Relaxed structures from a DFT study of interstitial Au at the coherent twin boundary on (111) in Si (Fd-3m)

They can include metastable forms, forms that only their symmetry keeps from distorting, and reference structures, such as a clean host or a free molecule. Many lattices were held, and may come from another functional. Learned potentials proposed many of the starting structures, and made any amorphous part.

A periodic cell with the fault and a point defect at one site (1 Au and 288 Si atoms, charge +1), relaxed in r2SCAN:
289
Lattice="11.54 -6.6626 0 0 13.3252 0 0 0 37.7229" pbc="T T T"
Au 3.851 2.223 0.807
Si 9.611 -3.329 2.344
Si 7.7 -0.003 2.343
Si 11.535 0.004 2.345
Si 9.623 3.334 2.345
Si 3.847 6.67 2.343
Si 7.699 6.667 2.345
Si 11.534 6.659 2.343
Si 1.923 9.988 2.344
Si 5.771 9.988 2.345
Si 3.847 -0.047 2.379
Si 1.883 3.355 2.379
Si 5.812 3.356 2.379
Si 11.52 -4.454 3.141
Si 7.694 -4.441 3.136
Si 5.792 -1.122 3.141
Si 9.62 -1.112 3.137
Si 7.715 2.209 3.141
Si 1.925 5.576 3.141
Si 5.77 5.577 3.141
Si 9.614 5.551 3.137
Si 0.001 8.884 3.136
Si 3.847 8.887 3.137
Si 1.903 12.204 3.141
Si 3.847 2.221 3.288
Si 7.694 -4.442 5.492
Si 11.535 -4.44 5.496
Si 5.773 -1.116 5.496
Si 9.616 -1.11 5.492
Si 7.7 2.222 5.496
Si 1.92 5.557 5.496
Si 5.775 5.557 5.496
Si 9.619 5.553 5.492
Si 0.001 8.884 5.492
Si 3.847 8.882 5.492
Si 1.922 12.209 5.496
Si 3.848 2.221 5.617
Si 7.697 -2.223 6.28
Si 11.539 -2.219 6.278
Si 1.902 1.098 6.299
Si 5.793 1.098 6.299
Si 9.621 1.109 6.28
Si 7.697 4.443 6.278
Si 11.538 4.44 6.28
Si 3.848 4.467 6.299
Si 1.924 7.777 6.28
Si 5.771 7.777 6.28
Si 9.614 7.772 6.28
Si 3.848 11.102 6.278
Si 9.616 -5.553 8.632
Si 3.847 -2.222 8.631
Si 7.695 -2.222 8.632
Si 1.917 1.107 8.648
Si 5.777 1.107 8.648
Si 9.619 1.11 8.632
Si 0 4.442 8.631
Si 3.847 4.45 8.648
Si 7.695 4.442 8.631
Si 1.924 7.775 8.632
Si 5.771 7.775 8.632
Si -0.001 11.103 8.632
Si 5.772 -3.33 9.418
Si 9.618 -3.332 9.418
Si 3.847 -0.002 9.42
Si 7.701 -0.004 9.426
Si 1.922 3.333 9.42
Si 5.773 3.333 9.421
Si 9.617 3.33 9.418
Si 0.002 6.663 9.418
Si 3.848 6.671 9.426
Si 7.693 6.663 9.418
Si 11.534 6.659 9.426
Si 1.924 9.995 9.418
Si 5.771 -3.331 11.792
Si 9.618 -3.332 11.791
Si 3.847 -0.001 11.793
Si 7.696 -0.001 11.797
Si 1.923 3.332 11.793
Si 5.771 3.332 11.793
Si 9.617 3.331 11.792
Si 0.001 6.663 11.792
Si 3.847 6.666 11.797
Si 7.693 6.663 11.791
Si 11.538 6.661 11.797
Si 1.924 9.995 11.791
Si 9.615 -5.552 12.579
Si 3.847 -2.222 12.578
Si 7.694 -2.223 12.579
Si 1.923 1.11 12.577
Si 5.771 1.11 12.577
Si 9.619 1.111 12.579
Si 0 4.442 12.578
Si 3.847 4.442 12.577
Si 7.694 4.442 12.578
Si 1.923 7.774 12.579
Si 5.771 7.774 12.579
Si 0 11.103 12.579
Si 9.616 -5.552 14.93
Si 3.847 -2.221 14.93
Si 7.694 -2.221 14.93
Si 1.924 1.111 14.929
Si 5.77 1.111 14.929
Si 9.618 1.111 14.93
Si 0 4.442 14.93
Si 3.847 4.442 14.929
Si 7.694 4.442 14.93
Si 1.923 7.774 14.93
Si 5.771 7.774 14.93
Si 0 11.104 14.93
Si 7.694 -4.442 15.713
Si 1.924 -1.111 15.71
Si 5.77 -1.111 15.71
Si 9.617 -1.11 15.711
Si 0 2.221 15.71
Si 3.847 2.221 15.71
Si 7.694 2.221 15.71
Si 1.923 5.552 15.71
Si 5.77 5.552 15.71
Si 9.617 5.552 15.711
Si 0 8.883 15.713
Si 3.847 8.883 15.711
Si 7.693 -4.442 18.066
Si 1.924 -1.11 18.064
Si 5.77 -1.11 18.064
Si 9.617 -1.11 18.065
Si 0 2.221 18.064
Si 3.847 2.221 18.064
Si 7.693 2.221 18.064
Si 1.923 5.552 18.064
Si 5.77 5.552 18.064
Si 9.617 5.552 18.065
Si 0 8.884 18.066
Si 3.847 8.884 18.065
Si 5.77 -3.331 18.847
Si 9.617 -3.331 18.847
Si 0 0 18.846
Si 3.847 0 18.846
Si 7.693 0 18.846
Si 1.923 3.331 18.846
Si 5.77 3.331 18.846
Si 9.617 3.331 18.847
Si 0 6.662 18.847
Si 3.847 6.662 18.846
Si 7.693 6.662 18.847
Si 1.923 9.994 18.847
Si 5.77 -3.331 21.2
Si 9.617 -3.331 21.2
Si 0 0 21.2
Si 3.846 0 21.2
Si 7.693 0 21.2
Si 1.923 3.331 21.2
Si 5.77 3.331 21.2
Si 9.616 3.331 21.2
Si 0 6.663 21.2
Si 3.847 6.663 21.2
Si 7.693 6.663 21.2
Si 1.923 9.994 21.2
Si 9.616 -5.552 21.982
Si 3.846 -2.221 21.982
Si 7.693 -2.221 21.982
Si 1.923 1.11 21.982
Si 5.77 1.11 21.982
Si 9.616 1.11 21.982
Si 0 4.442 21.982
Si 3.846 4.442 21.982
Si 7.693 4.442 21.982
Si 1.923 7.773 21.982
Si 5.77 7.773 21.982
Si 0 11.104 21.982
Si 9.616 -5.552 24.336
Si 3.846 -2.221 24.335
Si 7.693 -2.221 24.336
Si 1.923 1.111 24.336
Si 5.77 1.111 24.336
Si 9.616 1.11 24.336
Si 0 4.442 24.335
Si 3.846 4.442 24.336
Si 7.693 4.442 24.335
Si 1.923 7.773 24.336
Si 5.77 7.773 24.336
Si 0 11.104 24.336
Si 7.693 -4.442 25.116
Si 1.923 -1.111 25.116
Si 5.769 -1.111 25.116
Si 9.616 -1.11 25.117
Si -0.001 2.221 25.116
Si 3.846 2.221 25.117
Si 7.693 2.221 25.116
Si 1.923 5.552 25.116
Si 5.77 5.552 25.116
Si 9.616 5.552 25.117
Si 0 8.883 25.116
Si 3.846 8.883 25.117
Si 7.693 -4.441 27.468
Si 1.924 -1.111 27.468
Si 5.769 -1.111 27.468
Si 9.616 -1.11 27.469
Si 0 2.222 27.468
Si 3.847 2.221 27.469
Si 7.693 2.222 27.468
Si 1.922 5.552 27.468
Si 5.771 5.552 27.468
Si 9.617 5.553 27.469
Si 0 8.884 27.468
Si 3.846 8.883 27.469
Si 5.77 -3.332 28.253
Si 9.616 -3.331 28.254
Si 0.001 0.001 28.252
Si 3.846 0 28.254
Si 7.692 0.001 28.252
Si 1.923 3.332 28.254
Si 5.77 3.332 28.254
Si 9.617 3.332 28.254
Si -0.001 6.663 28.253
Si 3.846 6.662 28.252
Si 7.693 6.663 28.254
Si 1.923 9.993 28.254
Si 9.614 -3.33 30.626
Si 0.002 0.001 30.623
Si 3.846 -0.002 30.627
Si 7.69 0.001 30.624
Si 11.538 0.002 30.626
Si 1.921 3.332 30.627
Si 5.771 3.332 30.627
Si 9.618 3.332 30.626
Si 3.846 6.66 30.624
Si 7.695 6.664 30.626
Si 1.923 9.992 30.626
Si 5.77 9.992 30.626
Si 7.693 -4.441 31.415
Si 11.538 -4.44 31.41
Si 5.77 -1.112 31.41
Si 9.613 -1.108 31.408
Si 3.846 2.221 31.408
Si 7.695 2.222 31.41
Si 1.921 5.554 31.41
Si 5.772 5.554 31.41
Si 9.62 5.555 31.408
Si 0 8.884 31.415
Si 3.846 8.879 31.408
Si 1.923 12.213 31.41
Si 7.693 -4.442 33.768
Si 11.534 -4.441 33.762
Si 5.772 -1.116 33.762
Si 9.607 -1.105 33.758
Si 3.846 2.221 33.76
Si 7.699 2.221 33.762
Si 1.92 5.557 33.762
Si 5.773 5.557 33.762
Si 9.627 5.558 33.758
Si 0 8.883 33.768
Si 3.846 8.872 33.758
Si 1.921 12.21 33.762
Si 11.531 -2.215 34.53
Si 1.922 1.11 34.53
Si 5.771 1.11 34.529
Si 3.847 4.443 34.53
Si 7.703 4.448 34.529
Si 3.847 11.094 34.53
Si 9.616 -5.551 34.554
Si 7.693 -2.222 34.554
Si 9.617 1.112 34.554
Si 1.922 7.774 34.554
Si 5.771 7.774 34.554
Si 0 11.103 34.554
Si 9.621 -5.544 36.909
Si 7.685 -2.221 36.909
Si 11.452 -2.17 36.877
Si 1.885 1.089 36.879
Si 5.809 1.089 36.878
Si 9.613 1.119 36.909
Si 3.847 4.486 36.878
Si 7.783 4.494 36.877
Si 1.919 7.766 36.909
Si 5.775 7.766 36.909
Si 3.847 11.003 36.877
Si 0.009 11.104 36.909
Si 9.594 -3.333 37.711
Si 3.847 -0.124 37.657
Si 7.71 -0.009 37.714
Si 11.531 0.021 37.712
Si 9.64 3.329 37.711
Si 1.816 3.393 37.657
Si 5.88 3.395 37.656
Si 3.847 6.681 37.714
Si 7.703 6.684 37.711
Si 11.525 6.654 37.714
Si 1.91 9.976 37.711
Si 5.784 9.976 37.712

A periodic cell with the fault and a point defect at one site (1 Au and 288 Si atoms, charge +1), relaxed in r2SCAN:
289
Lattice="11.54 -6.6626 0 0 13.3252 0 0 0 37.7229" pbc="T T T"
Au 0.967 1.664 1.163
Si 5.754 -3.311 2.34
Si 3.808 0.023 2.329
Si 7.668 0.004 2.34
Si 11.491 0.032 2.331
Si 5.788 3.338 2.349
Si 9.6 3.325 2.341
Si 3.844 6.682 2.341
Si 7.642 6.689 2.331
Si 1.927 9.976 2.349
Si 9.585 -3.313 2.365
Si 1.999 3.477 2.439
Si 11.453 6.526 2.439
Si 7.665 -4.425 3.141
Si 5.739 -1.092 3.127
Si 9.588 -1.094 3.141
Si 7.691 2.213 3.141
Si 11.527 2.24 3.139
Si 5.747 5.556 3.139
Si 3.853 8.891 3.141
Si 3.871 2.243 3.157
Si 9.495 5.524 3.164
Si 1.887 5.673 3.164
Si 1.917 12.184 3.158
Si 11.459 -4.395 3.294
Si 7.687 -4.435 5.497
Si 5.76 -1.104 5.487
Si 9.608 -1.108 5.497
Si 3.86 2.226 5.51
Si 7.695 2.219 5.497
Si 11.536 2.223 5.495
Si 9.597 5.549 5.514
Si 1.916 5.572 5.514
Si 5.767 5.555 5.495
Si 3.85 8.884 5.497
Si 1.926 12.201 5.51
Si 0.017 2.211 5.609
Si 3.851 -2.225 6.289
Si 7.683 -2.215 6.277
Si 11.535 -2.202 6.3
Si 1.954 1.093 6.303
Si 5.776 1.109 6.289
Si 9.617 1.111 6.284
Si 7.679 4.435 6.293
Si 11.531 4.441 6.282
Si 3.843 4.451 6.282
Si 1.922 7.79 6.293
Si 5.77 7.773 6.284
Si 9.599 7.769 6.301
Si 3.845 -2.221 8.64
Si 7.685 -2.216 8.632
Si 11.533 -2.211 8.649
Si 5.769 1.111 8.64
Si 9.613 1.113 8.637
Si 3.84 4.447 8.635
Si 7.683 4.44 8.643
Si 11.532 4.444 8.636
Si 1.919 7.782 8.643
Si 5.766 7.774 8.637
Si 9.604 7.773 8.65
Si 1.928 1.107 8.651
Si 11.535 -6.661 9.423
Si 9.608 -3.326 9.422
Si 3.85 -0.002 9.431
Si 7.692 0.002 9.424
Si 11.536 0.009 9.43
Si 1.919 3.335 9.422
Si 5.761 3.332 9.425
Si 9.61 3.333 9.423
Si 3.842 6.667 9.423
Si 7.683 6.661 9.43
Si 1.918 10.002 9.425
Si 5.767 9.994 9.424
Si 11.536 -6.661 11.796
Si 5.767 -3.331 11.797
Si 9.611 -3.329 11.795
Si 3.846 0 11.801
Si 7.691 0.001 11.796
Si 11.537 0.004 11.8
Si 1.92 3.333 11.795
Si 5.764 3.332 11.797
Si 9.613 3.333 11.796
Si 3.843 6.665 11.796
Si 7.688 6.663 11.801
Si 1.919 9.998 11.797
Si 9.612 -5.55 12.58
Si 7.689 -2.219 12.582
Si 11.536 -2.219 12.58
Si 1.92 1.112 12.58
Si 5.768 1.112 12.583
Si 9.613 1.113 12.583
Si 3.842 4.444 12.581
Si 7.689 4.441 12.582
Si 11.535 4.444 12.581
Si 1.921 7.776 12.582
Si 5.765 7.774 12.583
Si 3.844 11.104 12.583
Si 9.614 -5.551 14.932
Si 3.844 -2.221 14.934
Si 7.691 -2.22 14.933
Si 11.537 -2.22 14.931
Si 1.921 1.112 14.931
Si 5.768 1.112 14.934
Si 9.614 1.112 14.934
Si 3.844 4.443 14.933
Si 7.69 4.442 14.933
Si 11.537 4.443 14.933
Si 1.921 7.775 14.933
Si 5.767 7.774 14.934
Si 7.691 -4.441 15.713
Si 11.537 -4.441 15.712
Si 1.921 -1.109 15.712
Si 5.767 -1.11 15.714
Si 9.614 -1.11 15.713
Si 3.844 2.222 15.712
Si 7.691 2.222 15.715
Si 11.537 2.222 15.713
Si 1.92 5.554 15.712
Si 5.767 5.553 15.713
Si 9.613 5.553 15.713
Si 3.844 8.884 15.715
Si 7.692 -4.441 18.066
Si 11.538 -4.441 18.066
Si 1.922 -1.11 18.066
Si 5.768 -1.11 18.066
Si 9.615 -1.11 18.066
Si 3.845 2.222 18.066
Si 7.692 2.222 18.068
Si 11.538 2.222 18.066
Si 1.921 5.553 18.066
Si 5.768 5.553 18.066
Si 9.615 5.553 18.066
Si 3.845 8.884 18.067
Si 11.538 -6.662 18.847
Si 5.769 -3.331 18.847
Si 9.615 -3.331 18.847
Si 3.845 0.001 18.847
Si 7.692 0 18.847
Si 11.538 0.001 18.847
Si 1.922 3.332 18.847
Si 5.768 3.332 18.848
Si 9.615 3.332 18.847
Si 3.845 6.663 18.847
Si 7.692 6.663 18.847
Si 1.922 9.995 18.847
Si 5.769 -3.331 21.2
Si 9.616 -3.331 21.201
Si 0 0 21.201
Si 3.846 0 21.2
Si 7.693 0 21.2
Si 1.923 3.331 21.2
Si 5.77 3.332 21.201
Si 9.616 3.332 21.2
Si 0 6.662 21.2
Si 3.846 6.662 21.2
Si 7.693 6.663 21.2
Si 1.923 9.994 21.201
Si 9.616 -5.552 21.982
Si 3.846 -2.221 21.981
Si 7.693 -2.221 21.981
Si 1.923 1.111 21.982
Si 5.769 1.111 21.982
Si 9.616 1.111 21.98
Si 0 4.442 21.982
Si 3.846 4.442 21.982
Si 7.693 4.442 21.981
Si 1.923 7.773 21.981
Si 5.769 7.773 21.98
Si 0 11.104 21.982
Si 9.618 -5.552 24.335
Si 3.848 -2.221 24.335
Si 7.694 -2.221 24.334
Si 1.925 1.11 24.335
Si 5.771 1.11 24.335
Si 9.618 1.11 24.333
Si 0.001 4.442 24.335
Si 3.849 4.441 24.335
Si 7.695 4.442 24.334
Si 1.925 7.772 24.334
Si 5.771 7.773 24.332
Si 0.002 11.104 24.335
Si 7.694 -4.442 25.114
Si 1.925 -1.111 25.116
Si 5.771 -1.111 25.114
Si 9.618 -1.11 25.114
Si 0.001 2.22 25.116
Si 3.848 2.22 25.116
Si 7.695 2.221 25.114
Si 1.925 5.551 25.115
Si 5.772 5.553 25.114
Si 9.619 5.552 25.115
Si 0.001 8.882 25.114
Si 3.848 8.883 25.114
Si 7.695 -4.442 27.465
Si 1.927 -1.111 27.468
Si 5.774 -1.111 27.465
Si 9.619 -1.11 27.465
Si 0.003 2.221 27.468
Si 3.851 2.22 27.468
Si 7.698 2.22 27.465
Si 1.928 5.551 27.466
Si 5.775 5.554 27.466
Si 9.621 5.551 27.466
Si 0.002 8.881 27.466
Si 3.85 8.882 27.464
Si 9.617 -3.33 28.246
Si 5.775 3.332 28.246
Si 1.926 9.99 28.247
Si 5.772 -3.332 28.251
Si 0.003 -0.001 28.252
Si 3.852 -0.002 28.252
Si 7.696 0 28.251
Si 1.927 3.331 28.252
Si 9.62 3.33 28.252
Si 0.004 6.659 28.25
Si 3.851 6.662 28.251
Si 7.699 6.663 28.25
Si 5.773 -3.333 30.623
Si 9.614 -3.328 30.616
Si 0.006 -0.003 30.625
Si 3.857 -0.004 30.625
Si 7.697 0 30.623
Si 1.93 3.33 30.625
Si 5.781 3.334 30.617
Si 9.623 3.328 30.624
Si 0.006 6.656 30.622
Si 3.854 6.662 30.624
Si 7.704 6.663 30.622
Si 1.928 9.985 30.617
Si 7.696 -4.442 31.407
Si 11.537 -4.438 31.396
Si 5.78 -1.114 31.415
Si 9.62 -1.11 31.407
Si 3.861 2.222 31.398
Si 7.699 2.22 31.411
Si 9.625 5.548 31.412
Si 1.933 5.55 31.412
Si 5.782 5.554 31.404
Si 0.006 8.875 31.404
Si 3.851 8.882 31.41
Si 1.931 12.205 31.398
Si 11.511 -4.424 33.744
Si 3.868 2.226 33.746
Si 1.931 12.197 33.747
Si 7.689 -4.44 33.758
Si 5.782 -1.116 33.77
Si 9.615 -1.106 33.758
Si 7.696 2.221 33.763
Si 9.623 5.544 33.765
Si 1.935 5.553 33.765
Si 5.787 5.559 33.754
Si 0.003 8.868 33.754
Si 3.849 8.883 33.763
Si 1.909 1.12 34.437
Si 9.616 1.11 34.55
Si 3.869 4.446 34.533
Si 0 4.456 34.538
Si 5.771 7.776 34.55
Si 9.606 7.768 34.537
Si 0.009 11.086 34.533
Si 3.858 -2.223 34.55
Si 7.706 -2.227 34.56
Si 5.778 1.104 34.55
Si 7.699 4.439 34.552
Si 1.93 7.772 34.552
Si 2.006 1.062 36.751
Si 3.878 -2.238 36.906
Si 7.727 -2.239 36.92
Si 5.801 1.093 36.906
Si 9.613 1.104 36.906
Si 7.718 4.438 36.908
Si 0.008 4.473 36.89
Si 3.97 4.47 36.883
Si 1.939 7.754 36.908
Si 5.775 7.781 36.906
Si 9.594 7.752 36.889
Si 0.038 10.984 36.884
Si 2.012 3.469 37.608
Si 11.466 6.518 37.608
Si 9.657 -3.354 37.718
Si 5.797 -3.336 37.707
Si 3.88 -0.019 37.681
Si 7.711 -0.02 37.707
Si 11.539 0.018 37.698
Si 5.824 3.305 37.716
Si 9.621 3.312 37.706
Si 3.866 6.669 37.706
Si 7.678 6.656 37.698
Si 1.974 9.962 37.716

A periodic cell with the fault and a point defect at one site (1 Au and 288 Si atoms, charge +1), relaxed in r2SCAN:
289
Lattice="11.54 -6.6626 0 0 13.3252 0 0 0 37.7229" pbc="T T T"
Si 9.615 -3.33 2.321
Si 3.852 -0.003 2.321
Si 7.694 -0.003 2.326
Si 1.926 3.333 2.321
Si 5.782 3.335 2.314
Si 9.615 3.325 2.321
Si 0.001 6.647 2.313
Si 3.848 6.66 2.326
Si 7.69 6.659 2.321
Si 1.927 9.987 2.321
Si 5.759 9.997 2.313
Si 0.001 13.323 2.323
Si 5.772 -1.112 3.113
Si 9.616 -1.113 3.113
Si 0.001 2.219 3.096
Si 3.858 2.224 3.085
Si 7.695 2.217 3.113
Si 1.925 5.55 3.113
Si 9.618 5.55 3.095
Si 5.77 5.55 3.113
Si 0.001 8.868 3.084
Si 3.847 8.88 3.113
Si 7.683 8.887 3.084
Si 1.924 12.212 3.096
Si 0 2.27 5.446
Si 3.941 2.272 5.43
Si 9.575 5.526 5.445
Si -0.001 8.769 5.429
Si 7.596 8.936 5.429
Si 1.967 12.187 5.446
Si 5.767 -1.104 5.468
Si 9.611 -1.121 5.468
Si 7.703 2.218 5.468
Si 1.93 5.542 5.468
Si 5.775 5.558 5.468
Si 3.837 8.881 5.468
Si 9.493 -5.479 6.224
Si 2.044 1.179 6.226
Si 0.003 10.957 6.223
Si 3.867 -2.234 6.277
Si 7.684 -2.202 6.269
Si 5.794 1.106 6.269
Si 9.602 1.088 6.269
Si 7.676 4.429 6.277
Si 0.001 4.464 6.277
Si 3.857 4.461 6.269
Si 1.937 7.752 6.269
Si 5.745 7.768 6.269
Au 11.533 6.655 6.998
Si 3.853 -2.225 8.626
Si 7.687 -2.218 8.623
Si 5.777 1.113 8.623
Si 9.616 1.103 8.623
Si 0.001 4.448 8.627
Si 3.854 4.445 8.623
Si 7.689 4.438 8.626
Si 1.924 7.765 8.623
Si 5.764 7.775 8.623
Si 9.573 -5.525 8.652
Si 1.968 1.136 8.652
Si 0.001 11.052 8.651
Si 5.773 -3.334 9.42
Si 9.616 -3.306 9.425
Si 3.869 -0.011 9.425
Si 7.694 -0.001 9.417
Si 5.769 3.329 9.42
Si 9.598 3.318 9.425
Si 1.925 3.356 9.425
Si 0 6.666 9.421
Si 3.847 6.662 9.417
Si 7.673 6.652 9.425
Si 1.945 9.98 9.425
Si 0.002 0.001 9.528
Si 5.771 -3.332 11.794
Si 9.617 -3.322 11.798
Si 3.853 -0.005 11.797
Si 7.693 0 11.792
Si 1.922 3.341 11.798
Si 5.768 3.331 11.794
Si 9.608 3.328 11.797
Si -0.001 6.666 11.794
Si 3.846 6.663 11.792
Si 7.686 6.658 11.797
Si 1.931 9.991 11.797
Si -0.001 0.001 11.892
Si 9.597 -5.541 12.593
Si 3.85 -2.223 12.587
Si 7.691 -2.218 12.584
Si 1.941 1.122 12.593
Si 5.772 1.111 12.583
Si 9.614 1.108 12.584
Si -0.001 4.447 12.587
Si 3.848 4.445 12.584
Si 7.689 4.44 12.587
Si 1.924 7.771 12.584
Si 5.766 7.774 12.583
Si -0.001 11.084 12.593
Si 9.611 -5.548 14.945
Si 3.847 -2.22 14.938
Si 7.691 -2.218 14.936
Si 11.539 -2.217 14.939
Si 1.927 1.115 14.945
Si 5.77 1.112 14.936
Si 9.615 1.111 14.936
Si 3.846 4.445 14.936
Si 7.69 4.442 14.938
Si 11.539 4.438 14.945
Si 1.923 7.774 14.937
Si 5.767 7.775 14.936
Si 7.687 -4.437 15.723
Si 11.539 -4.439 15.718
Si 1.923 -1.11 15.718
Si 5.769 -1.108 15.72
Si 9.614 -1.109 15.72
Si 3.85 2.225 15.723
Si 7.692 2.222 15.72
Si 11.538 2.217 15.723
Si 1.923 5.554 15.72
Si 5.768 5.555 15.72
Si 9.614 5.553 15.718
Si 3.845 8.884 15.72
Si 7.69 -4.438 18.076
Si 11.538 -4.439 18.073
Si 1.922 -1.108 18.073
Si 5.768 -1.107 18.074
Si 9.615 -1.107 18.074
Si 3.846 2.225 18.076
Si 7.692 2.224 18.074
Si 11.538 2.222 18.076
Si 1.922 5.555 18.074
Si 5.768 5.555 18.074
Si 9.615 5.555 18.073
Si 3.845 8.886 18.074
Si 11.538 -6.66 18.855
Si 5.767 -3.328 18.857
Si 9.615 -3.328 18.855
Si 3.845 0.003 18.855
Si 7.691 0.003 18.856
Si 11.538 0.001 18.857
Si 1.922 3.334 18.855
Si 5.769 3.335 18.857
Si 9.615 3.334 18.855
Si 3.845 6.665 18.856
Si 7.691 6.665 18.855
Si 1.922 9.996 18.855
Si 11.539 -6.659 21.209
Si 5.768 -3.328 21.211
Si 9.615 -3.328 21.209
Si 3.845 0.004 21.209
Si 7.692 0.004 21.21
Si 11.539 0.003 21.211
Si 1.922 3.335 21.209
Si 5.769 3.335 21.211
Si 9.615 3.335 21.209
Si 3.845 6.666 21.21
Si 7.692 6.666 21.209
Si 1.922 9.998 21.209
Si 9.615 -5.549 21.991
Si 3.845 -2.217 21.992
Si 7.692 -2.217 21.991
Si 11.538 -2.218 21.992
Si 1.922 1.114 21.991
Si 5.768 1.114 21.991
Si 9.615 1.114 21.991
Si 3.845 4.445 21.991
Si 7.692 4.445 21.992
Si 11.539 4.445 21.991
Si 1.922 7.777 21.991
Si 5.769 7.776 21.991
Si 9.616 -5.549 24.345
Si 3.846 -2.217 24.345
Si 7.693 -2.217 24.345
Si 1.923 1.114 24.345
Si 5.769 1.114 24.345
Si 9.616 1.114 24.345
Si -0.001 4.445 24.345
Si 3.846 4.445 24.345
Si 7.693 4.445 24.345
Si 1.923 7.777 24.345
Si 5.769 7.777 24.345
Si -0.001 11.108 24.345
Si 7.693 -4.438 25.126
Si 1.923 -1.107 25.126
Si 5.769 -1.107 25.126
Si 9.616 -1.107 25.126
Si -0.001 2.224 25.126
Si 3.846 2.224 25.126
Si 7.693 2.224 25.126
Si 1.923 5.556 25.126
Si 5.769 5.555 25.126
Si 9.616 5.556 25.126
Si -0.001 8.887 25.126
Si 3.846 8.887 25.126
Si 7.694 -4.439 27.478
Si 1.924 -1.108 27.478
Si 5.77 -1.108 27.478
Si 9.617 -1.108 27.478
Si 0.001 2.223 27.478
Si 3.847 2.223 27.478
Si 7.694 2.223 27.478
Si 1.924 5.555 27.478
Si 5.771 5.554 27.478
Si 9.617 5.555 27.478
Si 0.001 8.886 27.478
Si 3.847 8.886 27.478
Si 5.771 -3.329 28.263
Si 9.617 -3.329 28.263
Si 0 0.002 28.262
Si 3.847 0.002 28.263
Si 7.694 0.002 28.263
Si 1.924 3.333 28.263
Si 5.77 3.333 28.263
Si 9.617 3.333 28.263
Si 0 6.665 28.263
Si 3.847 6.665 28.263
Si 7.694 6.665 28.263
Si 1.924 9.996 28.263
Si 5.771 -3.331 30.636
Si 9.618 -3.331 30.636
Si 0.001 0 30.634
Si 3.848 0 30.636
Si 7.694 0 30.635
Si 1.924 3.331 30.636
Si 5.771 3.331 30.636
Si 9.618 3.331 30.636
Si 0.001 6.663 30.636
Si 3.848 6.663 30.635
Si 7.694 6.663 30.636
Si 1.924 9.994 30.636
Si 7.695 -4.442 31.421
Si 1.924 -1.11 31.42
Si 5.771 -1.11 31.421
Si 9.618 -1.11 31.42
Si 0.001 2.22 31.42
Si 3.848 2.221 31.421
Si 7.695 2.221 31.42
Si 1.925 5.552 31.42
Si 5.771 5.552 31.42
Si 9.618 5.553 31.42
Si 0.001 8.884 31.421
Si 3.848 8.884 31.42
Si 7.694 -4.443 33.773
Si 1.923 -1.112 33.771
Si 5.771 -1.112 33.772
Si 9.618 -1.113 33.772
Si 0.001 2.218 33.771
Si 3.848 2.219 33.774
Si 7.695 2.219 33.772
Si 1.925 5.55 33.772
Si 5.771 5.551 33.772
Si 9.619 5.551 33.771
Si 0.001 8.881 33.773
Si 3.847 8.882 33.772
Si 9.618 -5.554 34.554
Si 3.847 -2.222 34.551
Si 7.694 -2.222 34.554
Si 1.925 1.108 34.554
Si 5.772 1.109 34.554
Si 9.618 1.108 34.554
Si 0.001 4.438 34.551
Si 3.848 4.44 34.554
Si 7.696 4.441 34.551
Si 1.925 7.771 34.554
Si 5.771 7.771 34.554
Si 0.001 11.103 34.554
Si 7.693 -2.222 36.908
Si 1.925 1.108 36.909
Si 5.773 1.108 36.908
Si 9.617 1.106 36.908
Si 0.001 4.435 36.903
Si 3.849 4.44 36.908
Si 7.697 4.44 36.904
Si 1.925 7.768 36.908
Si 5.769 7.771 36.908
Si 9.617 7.771 36.909
Si 0.001 11.101 36.909
Si 3.844 11.103 36.904
Si 9.616 -3.333 37.689
Si 3.849 -0.002 37.689
Si 7.694 -0.003 37.694
Si 1.925 3.329 37.689
Si 5.775 3.331 37.685
Si 9.618 3.327 37.689
Si 0.001 6.654 37.685
Si 3.848 6.66 37.694
Si 7.693 6.66 37.689
Si 1.924 9.99 37.689
Si 5.766 9.994 37.684
Si 0.001 13.322 37.69
